Relaxed surfaces of HoNi2P2 (I4/mmm)

Miller indices refer to the conventional cell with roughly a = 3.8 Å, c = 9.3 Å. A slab's termination, or an adsorbate's site, needn't be the most stable one. Unless it was free, the lattice is the bulk crystal's, which may come from another functional.

A (103) slab (3 Ho, 6 Ni and 6 P atoms), relaxed in RPBE:
15
Lattice="3.9058 0 0 -1.9529 7.5171 0 0 0 21.4579" pbc="T T F"
P 0 6.568 7.925
Ni 1.953 1.349 8.002
P 0 2.303 8.349
Ho 1.953 4.492 8.335
Ni 1.953 7.434 8.815
Ni 0 5.992 10.165
P 0 3.665 10.403
Ho 1.953 1.429 10.729
P 1.953 6.71 11.055
Ni 1.953 4.382 11.293
Ni 0 2.94 12.643
P 0 0.555 13.108
Ho 0 5.883 13.123
Ni 1.953 1.508 13.456
P 1.953 3.807 13.533

A (103) slab with H added as an adsorbate (1 H, 6 Ho, 12 Ni and 12 P atoms), relaxed in RPBE with the first 16 atoms held:
31
Lattice="1.9529 7.5171 0 -7.8117 0 0 0 0 21.4579" pbc="T T F"
P -3.906 6.568 6.675
P 0 6.568 6.675
Ni -5.858 1.349 6.752
Ni -1.953 1.349 6.752
P -3.906 2.303 7.1
P 0 2.303 7.1
Ho -5.859 4.492 7.085
Ho -1.953 4.492 7.085
Ni -5.858 7.434 7.565
Ni -1.953 7.434 7.565
Ni -3.906 5.992 8.915
Ni 0 5.992 8.915
P -3.906 3.665 9.153
P 0 3.665 9.153
Ho -5.859 1.429 9.479
Ho -1.953 1.429 9.479
P -5.858 6.734 9.788
P -1.953 6.706 9.795
Ni -5.851 4.38 10.05
Ni -1.96 4.389 10.066
Ni -3.907 3.013 11.399
Ni -0.006 3.049 11.454
P -3.905 0.656 11.768
Ho -3.977 6.019 11.887
Ho 0.069 6.023 11.876
Ni -5.847 1.609 12.244
Ni -1.969 1.626 12.248
P -5.861 3.889 12.295
P -1.955 3.923 12.311
P -0.005 0.688 12.746
H 0.001 0.969 14.168

A (103) slab with H added as an adsorbate (1 H, 6 Ho, 12 Ni and 12 P atoms), relaxed in RPBE with the first 16 atoms held:
31
Lattice="1.9529 7.5171 0 -7.8117 0 0 0 0 21.4579" pbc="T T F"
P -3.906 6.568 6.675
P 0 6.568 6.675
Ni -5.858 1.349 6.752
Ni -1.953 1.349 6.752
P -3.906 2.303 7.1
P 0 2.303 7.1
Ho -5.859 4.492 7.085
Ho -1.953 4.492 7.085
Ni -5.858 7.434 7.565
Ni -1.953 7.434 7.565
Ni -3.906 5.992 8.915
Ni 0 5.992 8.915
P -3.906 3.665 9.153
P 0 3.665 9.153
Ho -5.859 1.429 9.479
Ho -1.953 1.429 9.479
P -5.858 6.71 9.785
P -1.954 6.725 9.801
Ni -5.858 4.374 10.038
Ni -1.953 4.418 10.072
Ni -3.918 2.916 11.4
Ni 0.011 2.911 11.399
Ho -3.95 5.898 11.833
Ho 0.047 5.89 11.832
P -3.92 0.514 11.867
P 0.012 0.536 11.87
Ni -1.96 1.42 12.224
Ni -5.854 1.493 12.203
P -1.953 3.662 12.206
P -5.859 3.801 12.3
H -1.946 4.712 13.271

A (103) slab with H added as an adsorbate (1 H, 6 Ho, 12 Ni and 12 P atoms), relaxed in RPBE with the first 16 atoms held:
31
Lattice="1.9529 7.5171 0 -7.8117 0 0 0 0 21.4579" pbc="T T F"
P -3.906 6.568 6.675
P 0 6.568 6.675
Ni -5.858 1.349 6.752
Ni -1.953 1.349 6.752
P -3.906 2.303 7.1
P 0 2.303 7.1
Ho -5.859 4.492 7.085
Ho -1.953 4.492 7.085
Ni -5.858 7.434 7.565
Ni -1.953 7.434 7.565
Ni -3.906 5.992 8.915
Ni 0 5.992 8.915
P -3.906 3.665 9.153
P 0 3.665 9.153
Ho -5.859 1.429 9.479
Ho -1.953 1.429 9.479
P -5.859 6.72 9.809
P -1.952 6.703 9.829
Ni -1.954 4.347 10.049
Ni -5.857 4.372 10.066
Ni -3.909 3.019 11.358
Ni 0.002 3.025 11.355
P -3.906 0.578 11.88
P 0 0.574 11.89
Ho -3.92 5.932 11.881
Ho 0.016 5.93 11.886
Ni -1.952 1.525 12.246
Ni -5.86 1.559 12.183
P -5.859 3.833 12.312
P -1.952 3.816 12.391
H -1.954 2.752 13.519

A (103) slab (6 Ho, 12 Ni and 12 P atoms), relaxed in RPBE with the first 16 atoms held:
30
Lattice="1.9529 7.5171 0 -7.8117 0 0 0 0 21.4579" pbc="T T F"
P -3.906 6.568 6.675
P 0 6.568 6.675
Ni -5.858 1.349 6.752
Ni -1.953 1.349 6.752
P -3.906 2.303 7.1
P 0 2.303 7.1
Ho -5.859 4.492 7.085
Ho -1.953 4.492 7.085
Ni -5.858 7.434 7.565
Ni -1.953 7.434 7.565
Ni -3.906 5.992 8.915
Ni 0 5.992 8.915
P -3.906 3.665 9.153
P 0 3.665 9.153
Ho -5.859 1.429 9.479
Ho -1.953 1.429 9.479
P -5.858 6.71 9.806
P -1.953 6.709 9.804
Ni -5.858 4.381 10.043
Ni -1.955 4.381 10.043
Ni -3.906 2.941 11.393
Ni 0.001 2.939 11.394
P -3.906 0.552 11.857
P 0 0.553 11.863
Ho -3.906 5.882 11.874
Ho 0.002 5.879 11.872
Ni -5.857 1.502 12.204
Ni -1.954 1.501 12.204
P -5.858 3.8 12.286
P -1.953 3.802 12.283
